Relaxed structures: amorphous SiO2/HfO2 with an oxide layer of 75% Ta and 25% Nd

Each slab has the added oxide between SiO2 below and HfO2 above. Learned potentials melted, quenched and relaxed it. DFT then relaxed only its middle, for up to 12 steps.

A slab (Hf24Nd2O114Si24Ta6), relaxed in r2SCAN:
170
Lattice="10.5 0 0 0 10.5 0 0 0 30" pbc="T T F"
O 3.78 10.468 5.318
O 1.109 0.936 5.397
O 9.047 0.356 5.608
O 6.567 9.819 5.577
O 8.426 7.992 5.735
Si 2.573 0.771 6.078
Si 8.095 9.594 6.109
Si 10.237 1.318 6.232
O 10.096 2.97 6.242
O 6.473 6.124 6.234
Si 5.128 10.182 6.242
O 3.135 2.263 6.416
O 8.878 5.301 6.481
Si 7.968 6.648 6.591
O 5.051 3.951 6.761
O 5.435 1.147 6.924
O 4.681 8.892 7.127
Si 4.541 2.48 7.212
Si 9.962 4.317 7.204
Si 5.628 5.337 7.385
O 0.673 5.413 7.484
O 2.347 10.496 7.513
O 8.275 9.634 7.722
O 10.433 0.871 7.787
O 2.32 7.533 7.902
O 4.578 6.407 7.992
Si 3.906 7.888 8.141
O 7.896 7.128 8.16
Si 0.96 6.769 8.378
O 10.276 7.886 8.365
Si 1.273 0.52 8.618
O 6.603 4.826 8.583
O 9.624 3.639 8.651
Si 8.754 8.41 8.674
O 4.354 2.448 8.819
O 1.853 1.876 9.345
O 4.082 8.495 9.625
O 1.072 9.941 9.803
Si 3.18 2.615 9.922
O 1.12 6.396 9.942
Si 9.452 3.437 10.222
Si 6.697 4.765 10.226
O 8.578 8.664 10.232
O 2.903 4.186 10.31
O 8.139 4.231 10.641
O 9.472 1.914 10.73
O 5.731 3.679 10.921
O 6.55 6.266 10.9
O 0.161 4.15 10.976
O 3.815 1.912 11.246
Si 3.864 8.132 11.181
Si 0.48 5.687 11.251
O 3.779 6.522 11.345
Si 1.196 9.752 11.419
O 9.612 6.476 11.634
Si 9.151 8.037 11.619
Si 3.111 5.072 11.696
O 2.646 9.056 11.752
O 5.296 8.47 11.954
O 0.051 8.743 11.952
O 0.841 0.662 12.149
Si 4.882 2.862 12.071
Si 9.833 1.345 12.221
Si 6.38 7.226 12.189
O 1.683 5.56 12.328
O 7.766 8.097 12.533
O 8.714 0.264 12.588
O 3.974 4.096 12.652
O 5.702 1.952 13.109
O 9.825 2.55 13.341
O 5.907 6.458 13.515
Nd 6.821 0.036 13.604
O 8.294 6.036 14.368
O 3.494 5.304 14.762
O 9.992 8.641 14.867
O 7.911 1.539 15.084
O 0.53 5.862 15.069
Ta 9.553 2.447 15.245
Ta 6.554 6.038 15.277
O 1.067 3.256 15.482
Ta 9.592 6.939 15.456
O 3.655 1.743 15.656
O 6.178 4.342 15.74
O 0.22 1.028 15.808
Ta 2.153 5.096 15.822
O 5.94 10.061 16.015
O 5.455 7.395 16.161
Nd 5.893 2.116 16.35
Ta 2.081 1.864 16.488
O 8.927 3.554 16.606
O 7.943 6.754 16.593
Hf 0.183 9.608 16.617
O 2.144 10.348 16.887
O 2.492 6.581 16.954
Si 5.663 8.796 16.974
O 8.754 10.191 17.056
O 2.717 3.743 17.176
O 10.155 7.666 17.264
O 4.34 8.939 17.994
O 6.72 8.449 18.202
O 7.33 1.795 18.343
O 4.724 2.141 18.5
O 2.179 1.744 18.55
O 7.325 5.282 18.577
O 9.853 5.278 18.619
Hf 3.46 6.992 18.591
Hf 8.533 6.981 18.57
O 0.248 10.189 18.559
O 9.8 1.935 18.694
Hf 8.56 3.628 18.748
O 4.657 5.271 18.65
Ta 8.693 0.262 18.811
Hf 3.013 10.315 18.975
Hf 3.324 3.686 19.118
O 2.151 8.439 19.296
O 8.89 8.836 19.434
O 2.305 5.627 19.482
O 7.117 0.074 20.116
Hf 5.947 1.805 20.058
Hf 6.038 5.299 20.14
Hf 0.698 1.751 20.183
Hf 0.545 5.19 20.234
Hf 6.217 8.699 20.224
Hf 0.37 8.962 20.201
O 7.102 3.487 20.268
O 4.564 0.028 20.407
O 1.784 3.442 20.415
O 7.275 7.008 20.394
O 4.688 7.242 20.459
O 1.828 0.103 20.577
O 9.755 3.582 20.612
O 10.19 7.036 20.593
O 9.735 0.262 20.718
O 4.618 3.587 20.695
O 0.487 1.849 22.297
O 5.74 1.85 22.302
O 0.49 5.345 22.295
O 5.739 5.351 22.303
O 0.489 8.847 22.297
O 5.742 8.846 22.301
O 3.214 1.852 22.499
O 8.46 1.85 22.49
O 3.213 5.353 22.497
O 8.462 5.353 22.49
O 3.212 8.854 22.499
O 8.464 8.85 22.491
Hf 4.328 0.102 22.79
Hf 9.577 0.102 22.779
Hf 4.329 3.604 22.787
Hf 9.577 3.601 22.776
Hf 4.326 7.104 22.789
Hf 9.578 7.101 22.777
Hf 6.994 1.849 23.884
Hf 1.741 1.851 23.883
Hf 1.74 5.349 23.883
Hf 6.996 5.351 23.884
Hf 6.996 8.848 23.884
Hf 1.739 8.85 23.884
O 0.448 0.101 24.252
O 2.888 0.102 24.314
O 5.702 0.1 24.259
O 8.143 0.1 24.306
O 0.447 3.602 24.251
O 2.889 3.601 24.311
O 5.701 3.604 24.26
O 8.141 3.601 24.303
O 0.447 7.101 24.252
O 2.886 7.101 24.312
O 5.7 7.106 24.259
O 8.144 7.099 24.308

A slab (Hf24Nd2O114Si24Ta6), relaxed in r2SCAN:
170
Lattice="10.5 0 0 0 10.5 0 0 0 30" pbc="T T F"
O 0.8 4.905 5.398
O 2.121 7.28 5.382
O 0.813 2.128 5.744
O 3.674 9.359 5.688
O 4.831 1.484 5.792
O 10.127 7.461 5.753
O 3.021 3.514 5.859
Si 0.868 6.426 5.966
O 6.137 9.443 6.023
Si 1.425 3.586 6.147
O 0.05 10.174 6.156
Si 4.831 10.38 6.266
Si 3.241 7.932 6.354
Si 4.372 2.923 6.548
O 5.405 4.219 6.532
O 4.287 6.705 6.539
Si 9.913 8.779 6.707
O 6.742 6.724 6.775
Si 0.687 0.964 6.894
O 8.355 8.876 6.937
Si 6.857 8.357 7.019
Si 5.452 5.758 7.145
O 2.126 0.716 7.636
O 1.055 6.288 7.585
O 1.073 3.748 7.722
O 2.691 8.242 7.872
O 4.603 10.493 7.858
O 10.264 1.556 8.117
O 4.023 2.496 8.091
O 0.096 8.623 8.169
Si 3.498 0.993 8.489
Si 1.317 7.613 8.475
O 6.269 8.581 8.505
O 5.309 5.519 8.752
Si 0.381 2.865 8.876
O 9.661 3.672 9.597
O 8.294 7.321 9.767
Si 6.848 8.072 9.898
O 3.242 0.527 9.973
O 1.629 7.479 10.047
O 1.395 2.557 10.128
Si 5.068 5.562 10.354
O 5.429 4.016 10.683
O 5.954 6.972 10.745
O 7.586 2.562 10.774
Si 8.756 3.654 10.931
O 7.001 9.348 10.859
O 5.383 1.29 11.192
O 8.059 5.108 11.18
Si 8.681 6.593 11.179
O 3.85 5.952 11.29
O 10.259 6.411 11.337
Si 3.937 0.575 11.436
Si 6.082 2.724 11.353
Si 0.98 7.442 11.516
Si 1.631 2.347 11.736
O 0.63 8.948 11.989
O 3.91 9.63 12.093
O 0.569 1.165 12.208
O 3.051 1.722 12.187
O 9.578 3.341 12.295
Si 7.636 9.123 12.341
O 1.704 3.842 12.428
O 8.213 7.58 12.379
O 8.848 10.185 12.476
O 1.876 6.699 12.687
Si 10.451 10.256 12.699
Nd 4.425 7.608 12.82
O 6.123 3.092 12.935
Si 1.633 5.176 13.354
O 6.434 9.189 13.386
O 0.189 5.162 14.055
Ta 9.498 3.603 14.189
O 8.156 2.134 14.342
Si 6.584 2.371 14.282
O 0.148 10.114 14.306
O 2.784 5.168 14.543
O 5.633 1.132 14.739
O 8.102 4.791 14.695
O 5.949 6.814 14.729
O 0.133 2.694 15.327
O 3.732 8.61 15.341
O 6.092 3.439 15.498
Nd 6.149 9.38 15.574
Ta 6.594 5.427 15.717
O 8.454 9 15.764
Ta 10.052 9.782 16.053
O 1.742 0.402 16.346
O 3.187 2.863 16.327
Ta 2.924 4.836 16.426
Hf 4.962 1.996 16.533
O 0.885 8.539 16.641
Ta 2.669 9.299 16.678
O 4.782 5.308 16.8
O 7.051 0.807 16.886
O 4.327 0.145 16.991
O 9.677 0.885 17.017
O 7.698 6.041 17.028
Hf 0.961 2.11 17.159
O 1.156 4.188 17.163
O 2.304 6.417 17.261
Ta 7.925 0.464 18.448
O 5.451 2.189 18.457
O 9.085 9.466 18.489
O 3.116 9.163 18.564
O 3.127 4.382 18.659
Hf 0.965 5.574 18.709
O 6.123 7.216 18.68
O 9.523 4.541 18.756
O 2.651 1.639 18.871
O 0.158 2.062 19.032
O 6.258 4.676 18.972
Hf 7.968 5.87 19.046
O 6.268 10.052 18.958
Hf 4.571 5.844 19.126
O 10.044 6.959 19.096
Hf 4.312 0.506 19.153
O 7.929 1.979 19.678
O 2.293 6.558 19.84
Hf 2.876 3.138 20.214
Hf 6.176 3.118 20.237
Hf 9.653 3.208 20.205
Hf 6.254 8.438 20.29
Hf 9.594 8.558 20.253
Hf 2.77 8.331 20.399
O 7.938 7.248 20.515
O 1.016 4.225 20.584
O 4.576 7.224 20.607
O 4.505 1.9 20.686
O 0.962 9.31 20.729
O 7.932 4.373 20.786
O 4.494 4.455 20.754
O 4.405 9.716 20.772
O 8.002 9.773 20.814
O 2.725 3.228 22.416
O 6.223 3.229 22.418
O 9.724 3.224 22.42
O 2.725 8.476 22.432
O 6.223 8.477 22.432
O 9.724 8.473 22.43
O 2.725 0.502 22.619
O 6.228 0.502 22.621
O 9.725 0.496 22.624
O 2.724 5.754 22.616
O 6.23 5.754 22.621
O 9.727 5.752 22.617
Hf 0.975 4.639 22.902
Hf 4.476 4.642 22.902
Hf 7.978 4.64 22.905
Hf 0.977 9.887 22.915
Hf 4.475 9.889 22.915
Hf 7.974 9.887 22.917
Hf 2.726 1.978 24.001
Hf 6.226 1.977 24.002
Hf 9.726 1.973 24.004
Hf 2.726 7.221 24.011
Hf 6.228 7.223 24.013
Hf 9.727 7.22 24.011
O 0.976 0.83 24.433
O 4.476 0.831 24.432
O 7.976 0.828 24.437
O 0.978 3.268 24.372
O 4.472 3.27 24.372
O 7.972 3.266 24.374
O 0.975 6.074 24.433
O 4.476 6.075 24.431
O 7.981 6.073 24.435
O 0.976 8.515 24.387
O 4.474 8.515 24.387
O 7.971 8.514 24.388

A slab (Hf24Nd2O114Si24Ta6), relaxed in r2SCAN:
170
Lattice="10.5 0 0 0 10.5 0 0 0 30" pbc="T T F"
O 8.537 1.519 5.407
O 7.627 9.33 5.444
O 7.318 6.586 5.509
O 9.685 7.836 5.639
O 8.149 4.062 5.682
O 0.241 3.421 5.75
O 1.026 5.926 5.913
Si 7.677 0.293 6.138
Si 9.214 2.897 6.066
O 5.529 4.662 6.054
Si 8.112 7.9 6.074
Si 7.079 5.138 6.244
O 2.837 4.144 6.301
Si 0.442 7.311 6.492
O 6.146 0.677 6.571
Si 1.261 4.443 6.551
O 1.574 8.473 6.758
Si 4.309 4.074 6.98
O 4.557 2.524 7.292
O 8.451 0.153 7.556
O 9.367 2.627 7.664
O 7.882 7.853 7.695
O 7.405 5.312 7.835
Si 5.653 1.527 7.891
O 10.353 6.924 7.943
O 3.285 7.091 8.056
Si 2.449 8.462 8.142
O 0.984 4.418 8.171
Si 8.473 1.536 8.424
O 4.376 4.827 8.414
O 7.002 2.208 8.494
O 3.362 9.729 8.489
Si 7.291 6.694 8.684
O 5.745 7.101 8.832
Si 4.351 6.326 8.99
O 5.112 0.773 9.217
Si 0.094 7.588 9.416
O 1.522 8.32 9.451
Si 0.727 4.759 9.706
O 8.943 0.943 9.874
O 9.663 8.796 9.917
Si 4.003 10.306 9.883
O 0.156 6.208 10.235
O 7.899 6.485 10.156
O 10.222 3.697 10.426
O 2.166 4.64 10.397
O 3.976 6.397 10.535
O 2.938 0.566 10.847
O 4.673 9.176 10.84
Si 9.146 10.083 10.753
O 7.84 9.499 11.469
O 6.059 5.291 11.719
Si 7.538 5.978 11.674
Si 4.598 5.961 11.949
O 10.07 0.062 12.033
O 2.433 2.738 11.986
Si 9.926 3.976 12.005
Si 2.264 4.287 11.96
O 8.592 4.848 12.117
Si 2.962 1.261 12.337
Si 4.597 8.861 12.458
O 0.786 4.752 12.609
O 3.524 4.988 12.668
O 7.522 7.231 12.677
O 4.533 1.475 12.783
O 9.829 2.607 12.815
O 4.717 7.288 12.818
Si 7.543 8.841 12.947
O 3.264 9.433 13.084
O 6.004 9.428 13.105
O 7.828 1.102 13.187
Si 9.459 1.084 13.182
O 1.878 0.968 13.52
Ta 6.079 1.348 13.876
O 8.475 9.106 14.232
Nd 1.275 9.109 14.278
O 9.459 6.051 14.413
O 10.089 0.62 14.607
O 1.714 6.871 14.704
O 6.3 2.907 14.834
O 1.091 3.591 14.888
Ta 0.568 5.461 14.99
O 5.53 0.274 15.186
Ta 1.497 1.794 15.347
O 3.193 2.19 15.905
O 2.245 10.325 15.856
O 8.166 1.578 16.29
Nd 8.307 6.848 16.283
Ta 8.839 10.201 16.331
O 7.167 4.858 16.473
Hf 4.035 0.398 16.551
O 10.228 8.892 16.613
O 7.507 9.051 16.578
Ta 7.051 3.04 16.737
O 0.382 1.655 16.836
O 0.005 5.544 16.774
O 5.523 1.954 17.152
O 4.661 9.038 17.19
O 9.005 0.01 18.286
O 9.046 3.434 18.37
O 3.586 0.659 18.497
O 9.136 7.037 18.507
O 6.483 7.051 18.635
O 6.508 3.576 18.713
O 4.022 6.932 18.744
O 1.186 7.084 18.736
O 1.019 0.013 18.84
Hf 10.479 1.867 18.805
O 1.142 3.615 18.762
O 3.989 3.652 18.802
Hf 10.494 5.327 18.844
Hf 10.472 8.779 18.823
Ta 5.25 8.622 18.867
O 6.136 10.456 18.985
Hf 5.105 1.901 19.187
Hf 5.119 5.295 19.191
O 3.797 8.953 20.125
Hf 7.797 0.021 20.166
Hf 2.508 0.149 20.207
Hf 7.96 3.497 20.169
Hf 7.89 7.05 20.179
Hf 2.568 7.088 20.222
O 8.996 1.701 20.276
Hf 2.548 3.585 20.261
O 9.041 5.255 20.312
O 9.038 8.846 20.294
O 1.2 1.848 20.615
O 3.757 5.336 20.64
O 1.245 5.361 20.63
O 6.521 8.67 20.639
O 3.722 1.846 20.669
O 6.536 1.857 20.673
O 6.518 5.326 20.654
O 1.282 8.784 20.659
O 2.399 0.062 22.339
O 7.645 0.071 22.316
O 2.4 3.556 22.338
O 7.647 3.56 22.317
O 2.398 7.06 22.34
O 7.645 7.065 22.32
O 5.116 0.064 22.519
O 10.372 0.06 22.523
O 5.118 3.563 22.521
O 10.372 3.557 22.525
O 5.116 7.064 22.517
O 10.373 7.061 22.528
Hf 0.99 1.809 22.82
Hf 6.235 1.814 22.8
Hf 0.987 5.309 22.822
Hf 6.234 5.314 22.801
Hf 0.988 8.812 22.822
Hf 6.233 8.815 22.798
Hf 3.654 0.061 23.921
Hf 8.896 0.062 23.904
Hf 3.654 3.56 23.92
Hf 8.895 3.558 23.906
Hf 3.655 7.061 23.92
Hf 8.896 7.062 23.907
O 2.359 1.813 24.297
O 4.803 1.81 24.337
O 7.603 1.818 24.276
O 10.045 1.808 24.339
O 2.357 5.311 24.297
O 4.802 5.313 24.335
O 7.602 5.316 24.274
O 10.041 5.308 24.338
O 2.359 8.813 24.297
O 4.803 8.811 24.336
O 7.603 8.821 24.27
O 10.043 8.812 24.34

A slab (Hf24Nd2O114Si24Ta6), relaxed in r2SCAN:
170
Lattice="10.5 0 0 0 10.5 0 0 0 30" pbc="T T F"
O 8.168 8.371 5.449
O 0.289 7.352 5.45
O 7.539 0.433 5.609
O 5.524 9.154 5.58
O 8.546 5.795 5.658
O 2.95 8.216 5.655
O 7.878 3.098 5.984
Si 9.219 7.242 5.983
Si 7.068 9.426 6.051
O 3.415 0.221 6.311
Si 4.06 9.236 6.31
O 9.895 1.526 6.378
O 10.325 4.081 6.356
Si 1.636 7.568 6.377
Si 8.265 1.59 6.486
O 1.94 2.366 6.504
Si 8.732 4.411 6.477
Si 0.412 2.685 6.92
O 2.099 6.208 7.15
Si 2.875 1.327 7.355
O 9.375 7.399 7.601
O 1.203 8.597 7.567
O 6.475 6.692 7.66
O 7.112 9.356 7.683
O 4.313 8.902 7.861
O 4.19 2.051 8.001
O 8.316 4.594 8.021
O 7.849 1.303 8.065
Si 6.848 5.297 8.116
O 9.588 9.929 8.314
Si 10.303 8.498 8.364
O 1.874 0.763 8.545
O 0.317 2.795 8.549
O 5.764 4.244 8.55
O 3.12 4.274 8.575
Si 2.657 5.803 8.624
Si 8.041 10.284 8.65
Si 4.426 3.384 8.903
O 3.954 6.67 9.08
Si 4.569 8.14 9.221
Si 0.842 1.601 9.561
O 1.48 5.897 9.762
O 0.13 8.103 9.911
O 5.99 8.025 10.014
O 7.557 10.147 10.164
O 3.679 9.068 10.277
O 10.345 0.81 10.444
O 1.904 2.444 10.501
O 4.455 3.023 10.502
Si 0.716 6.885 10.787
Si 6.83 9.002 11.003
Si 3.21 2.392 11.351
O 9.896 6.34 11.599
Si 4.088 9.85 11.59
O 3.649 0.878 11.839
O 7.913 8.193 11.864
O 5.692 9.752 11.928
O 1.866 7.2 11.957
Si 8.822 7.062 12.593
O 2.856 3.249 12.684
O 3.498 9.094 12.926
O 7.673 6.005 13.143
O 5.068 6.681 13.211
Ta 3.207 7.138 13.312
Si 2.122 3.922 13.918
O 9.577 7.591 13.903
O 2.632 5.455 13.961
Si 6.359 6.098 14.044
O 0.514 3.912 14.086
O 4.98 2.124 14.172
O 6.879 0.026 14.527
Nd 4.483 0.002 14.581
O 6.066 4.661 14.684
O 9.113 2.377 15.015
O 2.067 0.506 15.141
O 3.186 7.779 15.078
O 9.768 10.318 15.13
O 2.716 3.16 15.248
Si 10.008 3.661 15.358
O 6.613 7.174 15.374
Ta 8.103 0.807 15.564
Ta 5.415 3.122 15.624
Si 0.743 10.242 15.733
O 9.185 4.936 15.887
Nd 9.496 7.178 16.013
O 0.934 8.695 16.188
O 6.888 2.233 16.32
O 0.566 3.277 16.631
O 4.137 1.582 16.665
Ta 2.308 2.011 16.689
O 1 6.062 16.67
O 4.496 4.308 16.825
O 4.748 9.374 16.777
Hf 2.391 7.406 16.883
Ta 5.827 7.82 17.012
O 0.807 0.64 17.131
O 7.873 10.201 17.129
O 4.365 6.804 17.474
O 2.515 3.384 18.23
Hf 0.629 4.668 18.207
O 6.78 6.64 18.343
O 2.404 8.734 18.472
O 9.345 3.644 18.578
O 2.64 0.856 18.727
Hf 4.162 4.803 18.651
O 2.39 5.996 18.749
O 9.632 6.163 18.672
O 9.598 8.942 18.668
O 6.22 8.96 18.661
O 6.127 3.999 18.85
O 6.175 0.921 18.855
O 9.505 0.889 18.94
Hf 4.446 10.26 18.884
Hf 0.779 10.177 19.045
Hf 7.893 4.933 19.09
Ta 7.922 10.216 19.089
O 0.847 3.505 20.109
Hf 2.536 2.321 20.198
Hf 6.059 2.435 20.239
Hf 9.584 2.429 20.243
Hf 2.541 7.462 20.212
Hf 9.702 7.524 20.216
Hf 6.117 7.572 20.23
O 4.327 8.767 20.241
O 4.185 3.479 20.263
O 4.476 6.233 20.473
O 0.893 8.756 20.485
O 7.877 8.799 20.451
O 4.35 0.979 20.645
O 7.854 3.511 20.597
O 0.871 0.976 20.665
O 7.805 0.973 20.685
O 7.829 6.234 20.684
O 0.832 6.295 20.748
O 2.603 2.137 22.338
O 6.099 2.134 22.337
O 9.602 2.131 22.337
O 2.595 7.385 22.332
O 6.102 7.382 22.334
O 9.604 7.382 22.334
O 2.601 4.858 22.528
O 6.102 4.857 22.528
O 9.602 4.854 22.524
O 2.602 10.11 22.529
O 6.102 10.107 22.526
O 9.602 10.106 22.526
Hf 0.853 0.727 22.82
Hf 4.353 0.727 22.821
Hf 7.852 0.724 22.819
Hf 0.851 5.976 22.817
Hf 4.351 5.974 22.816
Hf 7.853 5.973 22.817
Hf 2.601 3.391 23.921
Hf 6.101 3.389 23.92
Hf 9.602 3.39 23.919
Hf 2.6 8.639 23.917
Hf 6.101 8.639 23.916
Hf 9.602 8.638 23.917
O 0.852 2.099 24.292
O 4.353 2.099 24.293
O 7.851 2.098 24.288
O 0.85 4.54 24.346
O 4.351 4.541 24.346
O 7.853 4.54 24.347
O 0.851 7.348 24.29
O 4.348 7.349 24.284
O 7.853 7.348 24.287
O 0.851 9.79 24.346
O 4.352 9.789 24.346
O 7.851 9.789 24.346

A slab (Hf24Nd2O114Si24Ta6), relaxed in r2SCAN:
170
Lattice="10.5 0 0 0 10.5 0 0 0 30" pbc="T T F"
O 8.62 4.161 5.375
O 0.747 5.16 5.533
O 5.714 4.137 5.567
O 2.702 7.331 5.66
O 5.277 7.773 5.847
O 3.892 2.138 5.995
Si 7.195 4.681 6.045
O 7.341 6.293 5.984
Si 10.064 4.243 6.195
Si 2.022 5.938 6.25
O 3.81 9.864 6.172
O 3.202 4.806 6.283
Si 4.367 3.67 6.418
Si 3.845 8.242 6.415
O 0.061 2.708 6.544
O 7.486 8.92 6.633
Si 6.628 7.547 6.701
O 9.301 0.423 6.813
Si 3.911 0.792 6.953
O 9.757 8.275 7.546
Si 8.727 9.537 7.464
O 7.202 4.192 7.583
O 9.688 4.899 7.646
O 1.394 6.51 7.633
Si 9.943 1.676 7.668
O 5.21 1.019 7.949
O 2.667 0.768 7.964
O 4.679 3.568 8.007
O 3.847 7.892 8.019
O 6.277 7.185 8.268
Si 0.535 7.675 8.353
Si 8.517 4.153 8.503
O 8.979 2.593 8.62
O 1.433 8.998 8.597
O 0.371 0.977 8.8
Si 5.148 2.332 8.936
O 8.257 10.079 8.915
Si 1.675 0.043 9.001
Si 4.896 7.31 9.126
O 6.504 2.562 9.777
O 0.056 7.046 9.761
O 3.89 2.224 9.944
O 8.279 4.926 9.912
O 4.561 5.906 9.874
O 4.635 8.373 10.281
O 2.294 0.188 10.508
Si 8.205 9.9 10.534
O 2.104 5.686 10.732
O 7.009 8.863 10.864
O 4.969 0.234 11.049
Si 3.572 1.065 11.008
Si 0.695 6.371 11.086
Si 7.125 2.213 11.247
Si 3.646 5.623 11.199
O 7.685 0.723 11.269
Si 5.502 9.246 11.285
O 9.528 9.412 11.334
Si 8.77 4.591 11.43
O 8.498 3.02 11.57
O 10.271 5.127 11.586
O 4.09 4.258 11.892
O 0.721 7.516 12.245
O 3.729 6.781 12.323
O 3.417 1.778 12.443
O 6.002 2.526 12.351
O 7.987 5.145 12.748
Si 4.492 2.986 12.814
O 5.234 8.876 12.829
O 8.293 7.696 13.062
Ta 9.875 8.63 13.091
Si 4.719 7.445 13.38
O 5.977 6.467 13.579
Si 7.556 6.385 13.681
O 9.478 10.218 14.09
O 4.489 3.225 14.372
O 4.019 7.678 14.777
O 10.42 7.668 14.791
O 7.536 1.932 15.096
O 8.004 6.141 15.221
O 7.507 9.021 15.46
Ta 8.256 0.251 15.558
O 0.168 2.944 15.781
Nd 8.501 3.9 15.908
Nd 5.23 2.308 16.242
Ta 0.35 7.08 16.523
O 2.174 7.249 16.452
Ta 3.969 7.872 16.647
O 2.899 1.662 16.718
O 3.59 9.663 16.677
O 5.778 7.238 16.813
Hf 7.66 7.614 16.807
O 9.487 0.433 16.88
O 10.047 5.411 16.89
O 6.641 0.423 17.028
Ta 1.519 2.933 16.987
O 6.455 4.108 16.959
O 2.593 4.449 16.972
O 9.731 8.257 17.42
Hf 2.943 0.238 18.307
O 1.037 1.401 18.351
O 3.853 6.887 18.388
O 4.795 1.372 18.483
O 8.068 6.257 18.49
O 7.419 8.809 18.488
O 8.329 3.674 18.689
O 1.006 6.47 18.684
O 1.372 9.37 18.734
O 0.995 3.851 18.763
Hf 6.492 4.882 18.834
Hf 10.053 10.419 18.796
Ta 6.306 0.009 18.9
O 4.56 4.145 18.906
O 4.628 9.402 18.912
Hf 2.768 5.234 18.979
O 8.152 0.686 19.116
Hf 9.826 5.201 19.107
O 2.888 1.366 20.138
O 6.144 6.584 20.092
Hf 4.579 2.565 20.22
Hf 7.919 7.733 20.191
Hf 4.449 7.849 20.24
Hf 1.139 7.894 20.228
Hf 8.194 2.351 20.29
Hf 1.153 2.468 20.292
O 6.268 1.346 20.419
O 10.042 1.294 20.416
O 9.776 9.102 20.437
O 9.695 6.607 20.483
O 6.489 3.821 20.6
O 2.784 6.559 20.561
O 2.78 3.872 20.68
O 9.866 3.852 20.722
O 6.396 9.146 20.719
O 2.811 9.065 20.781
O 1.084 2.716 22.346
O 4.582 2.722 22.343
O 8.091 2.716 22.346
O 1.087 7.966 22.354
O 4.586 7.97 22.351
O 8.095 7.965 22.355
O 1.085 5.244 22.547
O 4.587 5.248 22.539
O 8.088 5.245 22.543
O 1.083 10.494 22.549
O 4.584 10.496 22.543
O 8.087 10.492 22.548
Hf 2.836 4.134 22.827
Hf 6.336 4.135 22.827
Hf 9.837 4.131 22.831
Hf 2.833 9.382 22.836
Hf 6.335 9.383 22.835
Hf 9.836 9.38 22.84
Hf 1.084 1.471 23.934
Hf 4.583 1.471 23.928
Hf 8.085 1.469 23.932
Hf 1.087 6.717 23.938
Hf 4.588 6.718 23.933
Hf 8.089 6.716 23.937
O 2.833 2.766 24.302
O 6.333 2.765 24.298
O 9.834 2.765 24.307
O 2.835 8.014 24.31
O 6.338 8.014 24.307
O 9.84 8.012 24.316
O 2.835 0.326 24.358
O 6.333 0.325 24.356
O 9.833 0.323 24.362
O 2.84 5.571 24.355
O 6.337 5.572 24.354
O 9.836 5.57 24.359
